Relaxed crystal structures

LiNbO3 (R-3), relaxed in r2SCAN:
{"group": "R-3", "cell": {"a": 5.209, "c": 14.218}, "sites": [["Li", "6c", 0, 0, 0.3568], ["Nb", "6c", 0, 0, 0.1438], ["O", "18f", 0.3173, 0.0289, 0.2444]]}
